Relaxed structures from a DFT study of these cases:
- W on Ga's site with added H near the interface of amorphous HfO2 on amorphous InGa3Zn2O8
- W on Ga's site near the interface of amorphous HfO2 on amorphous InGa3Zn2O8

They can include metastable forms and reference structures, such as a clean host or a free molecule. Learned potentials proposed many of the starting structures, and made any amorphous part.

A periodic cell (Ga29HHf40In10O160WZn20, net moment 2 μB), relaxed in r2SCAN:
261
Lattice="11 0 0 0 11 0 0 0 25.96" pbc="T T T"
Ga 0.893 4.898 0.171
O 0.639 1.41 0.445
Ga 1.852 9.356 0.538
O 4.392 10.939 0.626
O 4.564 5.732 0.727
O 0.635 7.996 0.759
Zn 4.853 1.846 0.941
O 10.296 5.834 0.947
O 3.488 8.448 0.889
In 9.71 2.423 1.036
O 7.707 9.95 1.333
O 1.873 5.563 1.642
O 7.239 5.841 1.714
Zn 7.312 0.833 1.769
Zn 7.139 7.941 1.785
In 9.793 9.825 1.87
O 1.021 10.344 1.901
O 3.217 1.957 2.074
O 6.252 2.597 2.128
Zn 5.766 4.548 2.061
Ga 4.573 9.756 2.087
Ga 1.432 1.302 2.168
Zn 2.717 3.829 2.344
Ga 0.512 6.791 2.269
O 9.121 7.784 2.311
In 3.502 6.788 2.433
O 9.362 0.87 2.471
O 8.912 3.659 2.505
Ga 8.96 5.524 2.535
O 0.84 3.132 2.561
O 5.317 8.072 2.808
O 5.804 0.039 3.011
O 1.711 7.854 3.179
O 4.182 4.761 3.287
O 3.358 10.167 3.414
Zn 7.584 2.841 3.636
O 10.646 5.766 3.561
Zn 4.102 1.014 3.654
Ga 1.52 9.677 3.688
O 1.173 0.72 4.026
O 10.305 9.633 4.041
Ga 0.388 4.141 4.069
O 8.209 5.995 4.266
In 10.072 0.817 4.513
In 9.081 7.895 4.486
Ga 6.744 10.607 4.518
O 3.666 6.896 4.684
Ga 5.523 7.815 4.686
O 7.141 8.842 4.697
O 7.999 0.947 4.973
O 10.305 2.973 5.027
O 6.648 3.549 5.104
O 1.856 4.659 5.135
Ga 3.695 5.014 5.096
O 3.671 2.014 5.175
Ga 7.321 5.153 5.607
O 1.68 9.348 5.55
O 5.941 6.353 5.714
Ga 2.805 7.983 5.911
O 5.83 0.172 6.024
In 1.95 1.149 5.97
Zn 5.124 2.77 6.147
O 4.591 8.629 6.311
O 9.792 7.776 6.442
O 10.784 0.328 6.528
Zn 10.977 9.299 6.492
Ga 7.424 1.036 6.813
Ga 10.447 3.227 6.84
O 4.179 4.428 6.805
Zn 1.673 5.074 7.113
Ga 4.688 10.289 7.148
O 1.182 2.649 7.225
O 10.745 4.956 7.343
O 8.096 5.171 7.311
O 2.107 7.084 7.333
Zn 5.657 7.163 7.409
O 2.99 10.969 7.392
O 9.094 2.218 7.618
O 6.31 2.261 7.613
Ga 9.553 6.354 7.57
O 8.22 10.656 7.823
Ga 9.873 0.48 8.219
O 7.177 7.67 8.449
O 0.226 9.715 8.493
In 7.702 3.53 8.693
O 5.622 10.354 8.733
Ga 4.331 4.443 8.76
Ga 2.052 10.196 8.817
Zn 1.869 2.417 8.944
O 4.594 6.466 8.872
O 2.447 4.98 8.999
Ga 2.856 7.084 9.041
Ga 7.257 9.414 9
O 3.88 2.632 9.215
O 10.115 6.924 9.301
O 3.304 8.952 9.322
Zn 5.421 1.346 9.351
O 6.077 4.53 9.657
Ga 10.38 8.694 9.83
O 1.911 0.617 9.931
O 9.866 0.875 10.06
O 7.136 1.919 10.106
In 6.348 6.62 10.234
O 8.713 9.436 10.259
O 8.839 4.151 10.48
O 1.097 2.988 10.652
O 1.967 6.895 10.668
Ga 4.537 9.661 10.665
Ga 1.768 4.782 10.766
Ga 9.542 5.858 10.774
O 6.195 8.782 10.812
O 4.649 0.462 11.008
Zn 0.452 0.23 11.106
Ga 8.262 0.824 11.069
O 0.62 9.215 11.124
In 3.181 1.931 11.289
O 8.173 6.897 11.351
Zn 7.157 3.45 11.499
O 3.326 4.06 11.588
O 0.092 5.198 11.58
O 5.132 6.496 11.941
In 10.269 3.064 11.975
Ga 7.917 8.837 11.96
O 3.422 8.982 12.124
W 1.68 7.936 12.277
O 7.42 10.72 12.336
O 8.339 2.082 12.489
Ga 4.482 4.955 12.633
O 10.864 1.046 12.728
H 9.614 9.206 12.716
O 5.999 3.879 12.9
O 2.627 0.927 13.028
O 0.091 7.362 12.967
O 2.471 6.311 13.109
Zn 5.735 7.611 13.303
O 1.109 3.53 13.42
Zn 10.019 10.465 13.548
O 9.63 4.412 13.614
O 7.509 8.144 13.642
Zn 3.269 10.178 13.631
Hf 0.42 5.435 13.762
Hf 7.075 0.934 14.045
Hf 1.25 1.754 14.222
O 2.029 8.522 14.316
O 4.463 5.22 14.526
O 5.27 1.97 14.709
Zn 8.468 6.889 14.725
Hf 3.254 6.851 14.948
O 8.57 10.911 14.869
Hf 6 3.898 15.004
O 4.895 8.057 14.953
O 7.771 2.564 15.181
O 0.341 10.891 15.188
O 10.5 2.329 15.315
O 5.944 10.651 15.29
O 7.43 5.27 15.394
O 1.697 5.542 15.415
O 10.172 5.96 15.456
O 3.166 10.539 15.52
Hf 9.237 4.014 15.628
O 2.552 2.259 15.698
Hf 9.678 0.795 16.222
Hf 4.463 0.914 16.207
Hf 1.461 9.478 16.209
O 7.825 7.723 16.401
Hf 6.146 8.929 16.452
O 2.568 7.646 16.745
O 10.897 8.1 16.747
O 5.563 4.039 16.979
O 0.05 4.055 17.023
Hf 0.676 6.221 17.034
Hf 1.897 3.111 17.372
O 8.522 4.422 17.54
O 5.377 7.279 17.532
O 5.948 1.273 17.605
O 10.219 10.397 17.591
Hf 6.898 5.776 17.686
Hf 9.125 8.519 17.829
O 7.538 9.841 17.827
O 9.36 1.849 17.929
O 4.933 9.831 17.897
O 2.212 10.126 17.915
O 3.541 1.988 18.009
O 2.255 4.978 18.066
O 0.97 1.767 18.525
Hf 3.642 8.188 18.477
Hf 5.377 2.964 18.756
Hf 10.01 3.691 18.833
O 8.213 6.91 18.789
O 10.747 5.812 18.853
O 1.64 7.636 19.104
Hf 6.441 0.041 19.228
Hf 10.112 0.474 19.314
O 6.068 4.93 19.326
Hf 2.72 0.51 19.381
O 10.116 8.478 19.61
O 3.838 6.593 19.732
O 6.97 2.174 19.782
Hf 1.778 5.73 19.95
O 4.683 0.955 20.033
O 3.3 9.526 20.137
O 8.386 10.854 20.143
O 0.742 3.947 20.241
O 8.815 4.557 20.165
O 0.816 10.844 20.231
O 4.284 3.486 20.41
O 9.867 2.16 20.489
Hf 9.465 6.505 20.451
Hf 0.938 8.828 20.61
O 6.178 9.768 20.928
O 2.393 1.702 21.118
Hf 4.787 5.373 21.127
Hf 7.698 3.272 21.314
O 0.403 6.808 21.31
O 8.113 7.709 21.367
Hf 0.587 2.395 21.542
O 2.676 5.597 21.747
Hf 8.118 9.654 21.832
O 6.671 4.914 21.936
Hf 4.413 9.068 21.879
Hf 4.27 2.047 21.978
O 5.345 7.2 22.043
O 10.293 9.53 21.956
O 2.321 8.448 22.164
O 9.143 5.643 22.412
O 6.286 2.152 22.481
O 4.244 10.991 22.517
O 4.285 3.993 22.877
Hf 7.266 6.671 22.944
O 8.75 2.829 22.982
O 0.529 3.538 23.146
Hf 1.669 6.77 23.093
O 0.443 0.986 23.243
O 7.254 8.707 23.513
O 8.689 10.794 23.506
Hf 10.682 10.196 23.772
Hf 9.661 4.432 23.924
O 3.199 1.753 24.029
O 0.34 8.233 23.959
O 4.306 8.942 24.022
Hf 7.152 2.177 24.395
O 3.152 6.358 24.398
O 0.34 5.821 24.508
O 5.843 5.941 24.462
O 6.098 0.315 24.639
Hf 3.951 10.886 24.55
Hf 1.303 2.199 24.688
O 8.557 6.47 24.688
Hf 4.189 4.474 24.765
O 1.932 10.354 24.963
O 8.079 3.881 25.132
Hf 7.517 9.975 25.173
O 5.471 2.994 25.369
Hf 10.214 7.391 25.405
Hf 4.683 7.457 25.352
O 10.718 3.518 25.534
O 2.373 3.841 25.515
O 9.624 9.421 25.517
Zn 7.235 5.464 25.818
O 8.224 1.22 25.876
O 6.359 8.35 25.943

A periodic cell (Ga29HHf40In10O160WZn20, charge +4), relaxed in r2SCAN:
261
Lattice="11 0 0 0 11 0 0 0 25.96" pbc="T T T"
O 6.362 8.416 0.012
Ga 0.914 4.947 0.165
O 0.673 1.439 0.442
Ga 1.875 9.405 0.54
O 4.414 10.957 0.64
O 4.586 5.772 0.736
O 0.602 8.094 0.825
Zn 4.887 1.862 0.933
O 3.496 8.476 0.909
O 10.329 5.885 0.95
In 9.767 2.45 1.06
O 7.776 9.956 1.36
O 1.891 5.597 1.654
O 7.271 5.868 1.733
Zn 7.366 0.844 1.786
Zn 7.173 7.966 1.788
In 9.858 9.817 1.878
O 1.079 10.385 1.937
Zn 5.787 4.569 2.017
O 3.255 1.976 2.089
Ga 4.601 9.765 2.091
Ga 1.475 1.314 2.167
O 6.264 2.612 2.164
Zn 2.74 3.852 2.289
Ga 0.533 6.82 2.29
In 3.528 6.804 2.428
O 9.144 7.787 2.375
O 9.44 0.871 2.477
O 8.952 3.68 2.539
Ga 8.99 5.551 2.548
O 0.865 3.129 2.555
O 5.344 8.073 2.833
O 5.862 0.034 3.013
O 1.744 7.864 3.22
O 4.217 4.751 3.283
O 3.421 10.182 3.452
Zn 4.169 1.044 3.633
Zn 7.584 2.892 3.629
O 10.68 5.768 3.58
Ga 1.594 9.687 3.709
O 1.227 0.715 4.066
Ga 0.423 4.136 4.056
O 10.346 9.632 4.093
O 8.249 5.991 4.319
In 10.127 0.806 4.506
In 9.121 7.893 4.518
Ga 6.781 10.56 4.509
O 3.693 6.873 4.698
Ga 5.561 7.754 4.691
O 7.162 8.8 4.768
O 8.044 0.916 4.932
O 10.398 2.94 5.056
O 1.896 4.61 5.14
Ga 3.72 4.992 5.076
O 3.741 1.983 5.204
O 6.76 3.487 5.222
O 1.754 9.347 5.597
Ga 7.387 5.137 5.656
O 5.92 6.247 5.719
Ga 2.831 7.938 5.929
O 5.881 0.142 6.03
In 2.037 1.089 5.972
Zn 5.146 2.789 6.171
O 4.625 8.583 6.341
O 9.833 7.763 6.491
Zn 0.046 9.265 6.512
O 10.873 0.284 6.571
Ga 7.445 1.092 6.717
Ga 10.576 3.192 6.852
O 4.076 4.384 6.883
Zn 1.828 4.96 7.14
Ga 4.778 10.237 7.164
O 1.294 2.57 7.291
O 10.886 4.897 7.407
O 8.192 5.157 7.362
O 2.207 6.987 7.367
Zn 5.563 7.076 7.394
O 3.098 10.954 7.453
O 6.34 2.243 7.641
O 9.151 2.227 7.585
Ga 9.701 6.292 7.564
O 8.289 10.659 7.65
Ga 9.889 0.516 8.145
O 7.04 7.632 8.46
O 0.434 9.55 8.542
In 7.778 3.486 8.691
Ga 7.413 9.381 8.703
Ga 4.352 4.364 8.832
Ga 2.194 10.079 8.827
O 5.733 10.285 8.772
O 4.6 6.338 8.912
Zn 2.005 2.143 8.964
Ga 2.867 6.999 9.107
O 2.475 4.984 9.238
Zn 5.541 1.258 9.338
O 3.953 2.549 9.337
O 10.164 6.87 9.32
O 3.456 8.85 9.368
O 6.13 4.408 9.73
Ga 10.469 8.664 9.843
O 2.172 0.442 10.042
O 9.932 0.716 9.971
O 7.263 1.801 10.066
O 8.707 9.236 10.06
In 6.312 6.546 10.221
O 8.882 4.04 10.543
O 1.649 7.32 10.543
O 0.93 2.686 10.585
Ga 9.568 5.762 10.73
H 1.063 6.545 10.677
Ga 4.562 9.61 10.74
Ga 1.723 4.302 10.808
Ga 8.376 0.713 11.032
Zn 0.559 0.456 11.068
O 4.947 0.368 11.183
O 6.059 8.609 11.173
O 8.156 6.757 11.277
In 3.414 1.747 11.404
O 0.404 9.378 11.399
Zn 7.06 3.359 11.455
O 0.244 5.242 11.459
O 3.249 3.841 11.754
Ga 7.903 8.61 11.793
O 5.13 6.275 11.935
In 10.139 3.011 12.106
O 3.207 9.159 12.158
O 8.233 10.383 12.3
O 8.128 1.932 12.531
W 1.504 8.255 12.506
Ga 4.515 4.76 12.646
O 10.789 1.078 12.702
O 10.908 7.344 12.834
O 5.898 3.538 12.971
O 2.35 6.582 12.971
O 2.647 0.915 13.099
Zn 5.717 7.641 13.133
O 0.973 3.489 13.396
O 9.515 4.474 13.52
O 7.55 8.082 13.552
Zn 9.648 10.758 13.568
Hf 0.338 5.432 13.683
Zn 3.709 10.293 13.831
Hf 6.825 1.23 14.105
Hf 1.206 1.675 14.288
O 1.665 8.724 14.254
O 4.346 5.262 14.485
Zn 8.435 6.929 14.744
O 4.716 8.193 14.694
Hf 3.169 6.895 14.873
O 5.556 10.668 14.916
O 8.198 0.048 14.968
O 5.105 2.078 14.992
O 0.054 10.926 15.122
O 10.302 2.358 15.249
O 7.612 2.68 15.249
Hf 5.85 4 15.157
O 1.6 5.65 15.287
O 7.321 5.344 15.4
O 10.106 5.98 15.379
O 2.765 10.738 15.5
Hf 9.159 4.095 15.632
O 2.341 2.404 15.765
Hf 9.463 0.886 16.239
Hf 6.058 9.019 16.282
Hf 4.273 0.856 16.384
O 7.77 7.844 16.361
Hf 1.19 9.636 16.353
O 2.433 7.799 16.61
O 10.739 8.126 16.757
O 10.988 4.101 16.984
Hf 0.588 6.275 16.99
O 5.449 4.161 17.064
O 5.305 7.402 17.361
O 4.666 9.942 17.447
Hf 1.823 3.197 17.476
O 8.461 4.519 17.514
O 10.201 10.476 17.545
O 5.889 1.302 17.636
Hf 6.84 5.877 17.712
O 7.37 9.929 17.805
O 9.275 1.927 17.943
Hf 8.995 8.618 17.853
O 2.189 5.132 17.971
O 2.081 10.233 17.986
O 3.468 2.02 18.052
Hf 3.555 8.281 18.391
O 0.869 1.817 18.567
Hf 5.348 3.021 18.81
Hf 9.962 3.767 18.835
O 10.695 5.889 18.819
O 8.132 7.008 18.796
O 1.607 7.745 19.07
Hf 6.541 0.214 19.322
Hf 10.184 0.584 19.302
O 6.041 5.023 19.341
Hf 2.738 0.557 19.479
O 3.818 6.67 19.644
O 10.062 8.55 19.601
O 6.994 2.279 19.796
Hf 1.767 5.835 19.911
O 4.723 1.062 20.049
O 3.473 9.615 20.029
O 0.774 4.007 20.144
O 8.772 4.641 20.138
O 8.452 10.934 20.14
O 0.826 10.9 20.297
O 4.261 3.565 20.423
O 9.868 2.255 20.493
Hf 9.437 6.568 20.452
Hf 0.843 8.878 20.625
O 6.229 9.885 20.934
O 2.404 1.781 21.133
Hf 4.772 5.473 21.107
O 0.382 6.858 21.293
Hf 7.71 3.37 21.372
O 8.117 7.774 21.384
Hf 0.597 2.494 21.542
O 2.68 5.685 21.7
O 6.647 4.99 21.941
Hf 4.441 9.143 21.852
Hf 8.143 9.723 21.863
Hf 4.281 2.138 22.027
O 5.353 7.282 22.016
O 10.295 9.554 21.992
O 2.343 8.514 22.069
O 9.121 5.662 22.398
O 4.25 0.058 22.511
O 6.299 2.233 22.502
O 4.278 4.077 22.886
O 8.77 2.884 23.011
Hf 7.27 6.73 22.952
O 0.551 3.619 23.14
Hf 1.71 6.847 23.082
O 0.462 1.057 23.234
O 7.268 8.772 23.527
O 8.715 10.862 23.528
Hf 10.717 10.265 23.794
Hf 9.675 4.496 23.944
O 3.232 1.816 24.039
O 0.417 8.306 23.976
O 4.314 8.992 24.008
Hf 7.181 2.23 24.426
O 3.167 6.413 24.396
O 0.373 5.881 24.5
O 5.862 6.013 24.472
Hf 3.981 10.936 24.55
O 6.121 0.368 24.66
Hf 1.327 2.25 24.69
O 8.594 6.536 24.684
Hf 4.208 4.528 24.783
O 1.956 10.413 24.974
O 8.096 3.945 25.149
Hf 7.546 10.023 25.192
Hf 4.697 7.522 25.346
O 5.493 3.051 25.399
Hf 10.261 7.442 25.394
O 10.742 3.561 25.539
O 2.399 3.888 25.542
O 9.657 9.469 25.514
Zn 7.266 5.54 25.821
O 8.241 1.272 25.921

A periodic cell (Ga29HHf40In10O160WZn20, charge +4), relaxed in r2SCAN:
261
Lattice="11 0 0 0 11 0 0 0 25.96" pbc="T T T"
O 6.349 8.424 0.015
Ga 0.905 4.949 0.17
O 0.663 1.439 0.442
Ga 1.869 9.41 0.543
O 4.417 10.957 0.641
O 4.583 5.773 0.734
O 0.578 8.115 0.838
Zn 4.89 1.861 0.931
O 3.488 8.477 0.908
O 10.326 5.892 0.953
In 9.758 2.446 1.057
O 7.777 9.955 1.36
O 1.889 5.609 1.65
O 7.269 5.87 1.738
Zn 7.366 0.84 1.791
Zn 7.173 7.969 1.785
In 9.859 9.812 1.877
O 1.082 10.395 1.94
Zn 5.791 4.565 2.02
O 3.255 1.98 2.082
Ga 4.605 9.767 2.089
Ga 1.474 1.322 2.163
O 6.265 2.61 2.168
Zn 2.744 3.858 2.276
Ga 0.534 6.829 2.293
In 3.53 6.806 2.425
O 9.138 7.787 2.381
O 9.441 0.867 2.476
O 0.87 3.138 2.543
O 8.952 3.684 2.53
Ga 8.992 5.555 2.547
O 5.348 8.077 2.824
O 5.868 0.033 3.018
O 1.746 7.872 3.222
O 4.22 4.752 3.274
O 3.428 10.187 3.451
Zn 4.177 1.051 3.622
Zn 7.598 2.885 3.628
O 10.684 5.773 3.578
Ga 1.601 9.697 3.705
Ga 0.428 4.139 4.046
O 1.231 0.725 4.065
O 10.35 9.629 4.096
O 8.264 5.984 4.325
In 10.133 0.798 4.505
In 9.123 7.891 4.524
Ga 6.786 10.562 4.516
O 3.702 6.877 4.684
Ga 5.57 7.755 4.678
O 7.167 8.801 4.767
O 8.051 0.919 4.926
O 10.389 2.937 5.028
O 1.904 4.611 5.126
Ga 3.73 4.993 5.067
O 3.755 1.992 5.191
O 6.786 3.469 5.232
O 1.765 9.365 5.591
Ga 7.395 5.127 5.656
O 5.928 6.239 5.69
Ga 2.843 7.953 5.907
O 5.898 0.141 6.043
In 2.053 1.101 5.966
Zn 5.155 2.789 6.17
O 4.64 8.584 6.328
O 9.818 7.774 6.507
Zn 0.055 9.262 6.503
O 10.882 0.281 6.581
Ga 7.456 1.118 6.711
Ga 10.566 3.192 6.82
O 4.109 4.393 6.855
Zn 1.818 4.976 7.115
Ga 4.788 10.233 7.164
O 1.28 2.577 7.264
O 10.877 4.9 7.348
O 2.21 7.004 7.338
O 8.187 5.156 7.37
Zn 5.58 7.06 7.368
O 3.123 10.977 7.439
O 6.343 2.248 7.65
O 9.149 2.233 7.576
Ga 9.699 6.285 7.56
O 8.298 10.674 7.634
Ga 9.892 0.531 8.145
O 7.055 7.619 8.43
O 0.476 9.49 8.521
In 7.788 3.491 8.711
Ga 7.46 9.361 8.652
Ga 4.357 4.361 8.808
Ga 2.205 10.099 8.797
O 5.762 10.267 8.784
O 4.628 6.334 8.892
Zn 1.943 2.207 8.966
O 2.476 4.995 9.145
Ga 2.901 7 9.059
Zn 5.536 1.329 9.348
O 3.925 2.564 9.293
O 10.251 6.806 9.314
O 3.497 8.878 9.286
O 6.134 4.399 9.73
Ga 10.485 8.601 9.788
O 2.086 0.457 10.004
O 9.961 0.73 9.972
O 8.753 9.195 9.988
O 7.287 1.804 10.07
In 6.332 6.529 10.206
Ga 4.726 9.675 10.531
O 1.055 2.792 10.63
O 8.911 4.018 10.559
Ga 9.628 5.742 10.748
O 1.955 7.203 10.665
Ga 1.757 4.501 10.787
Ga 8.398 0.726 11.043
Zn 0.538 0.304 11.1
O 4.874 0.423 11.098
O 6.116 8.623 11.14
O 8.193 6.737 11.226
In 3.304 1.81 11.357
O 0.456 9.227 11.354
Zn 7.11 3.35 11.502
O 0.209 5.174 11.574
O 3.285 3.922 11.692
Ga 7.959 8.576 11.741
O 5.184 6.297 11.944
In 10.272 3.015 12.067
O 3.298 9.129 12.092
W 1.757 8.124 12.246
O 8.355 10.321 12.226
O 8.083 1.867 12.567
O 10.807 1.06 12.689
Ga 4.532 4.788 12.651
O 10.852 7.294 12.924
O 2.639 0.879 13.05
O 5.914 3.546 12.996
O 2.306 6.413 12.997
Zn 5.776 7.654 13.143
O 1.035 3.405 13.496
O 7.633 8.056 13.514
O 9.554 4.365 13.574
H 10.486 7.909 13.569
Zn 9.603 10.791 13.585
Hf 0.398 5.321 13.755
Zn 3.689 10.288 13.805
Hf 6.77 1.262 14.129
O 1.83 8.558 14.126
Hf 1.224 1.551 14.329
O 4.347 5.285 14.477
O 4.762 8.155 14.709
Zn 8.394 6.883 14.777
Hf 3.122 6.94 14.868
O 5.472 10.685 14.894
O 8.123 0.027 14.958
O 5.059 2.11 15.021
O 10.98 10.828 15.097
Hf 5.81 4.026 15.169
O 10.311 2.282 15.299
O 7.593 2.656 15.301
O 7.318 5.323 15.41
O 1.634 5.615 15.367
O 10.108 5.947 15.393
O 2.66 10.775 15.431
Hf 9.153 4.045 15.647
O 2.36 2.342 15.797
Hf 9.387 0.852 16.253
Hf 6.016 9.027 16.285
Hf 1.18 9.609 16.341
Hf 4.196 0.878 16.38
O 7.74 7.853 16.358
O 2.41 7.822 16.622
O 10.707 8.117 16.745
O 10.961 4.088 16.991
Hf 0.558 6.267 17.008
O 5.422 4.179 17.083
O 5.295 7.42 17.399
O 4.593 9.942 17.407
Hf 1.793 3.195 17.471
O 8.443 4.519 17.532
O 5.827 1.296 17.637
O 10.155 10.47 17.555
Hf 6.823 5.87 17.734
O 7.335 9.939 17.808
O 9.235 1.92 17.948
Hf 8.963 8.62 17.855
O 2.161 5.114 18.007
O 2.03 10.283 17.958
O 3.433 2.035 18.085
Hf 3.539 8.272 18.402
O 0.827 1.851 18.594
Hf 5.314 3.023 18.816
Hf 9.937 3.76 18.848
O 10.672 5.882 18.831
O 8.113 7.011 18.802
O 1.586 7.744 19.071
Hf 6.515 0.224 19.329
Hf 10.158 0.587 19.304
O 6.024 5.023 19.361
Hf 2.711 0.565 19.49
O 10.043 8.548 19.599
O 3.797 6.67 19.66
O 6.967 2.28 19.791
Hf 1.744 5.832 19.929
O 3.449 9.621 20.017
O 4.698 1.064 20.062
O 8.428 10.935 20.144
O 0.732 4.024 20.189
O 8.75 4.643 20.152
O 0.803 10.9 20.299
O 4.241 3.568 20.436
O 9.832 2.252 20.503
Hf 9.419 6.568 20.461
Hf 0.818 8.877 20.627
O 6.206 9.888 20.933
O 2.379 1.785 21.142
Hf 4.757 5.473 21.123
O 0.364 6.866 21.302
Hf 7.687 3.366 21.372
O 8.094 7.777 21.384
Hf 0.567 2.494 21.549
O 2.664 5.686 21.715
Hf 4.42 9.143 21.851
Hf 8.12 9.725 21.864
Hf 4.26 2.14 22.034
O 6.635 4.99 21.953
O 5.337 7.285 22.023
O 10.273 9.55 21.994
O 2.329 8.519 22.064
O 9.111 5.676 22.41
O 4.228 0.057 22.512
O 6.281 2.232 22.504
O 4.267 4.082 22.895
O 8.754 2.889 23.01
Hf 7.258 6.733 22.958
Hf 1.699 6.854 23.09
O 0.446 1.056 23.243
O 0.535 3.616 23.15
O 7.255 8.775 23.531
O 8.697 10.868 23.526
Hf 10.697 10.267 23.794
Hf 9.665 4.497 23.947
O 3.222 1.819 24.043
O 0.41 8.312 23.983
O 4.302 8.994 24.007
Hf 7.171 2.231 24.426
O 3.155 6.417 24.404
O 0.363 5.885 24.503
O 5.853 6.016 24.476
Hf 3.971 10.938 24.552
O 6.11 0.372 24.657
Hf 1.316 2.252 24.692
O 8.582 6.543 24.695
Hf 4.198 4.532 24.791
O 1.953 10.417 24.98
O 8.087 3.946 25.152
Hf 7.535 10.027 25.194
Hf 4.689 7.527 25.345
O 5.486 3.054 25.401
Hf 10.251 7.444 25.397
O 10.732 3.565 25.543
O 9.643 9.472 25.509
O 2.39 3.888 25.55
Zn 7.256 5.54 25.826
O 8.23 1.271 25.921
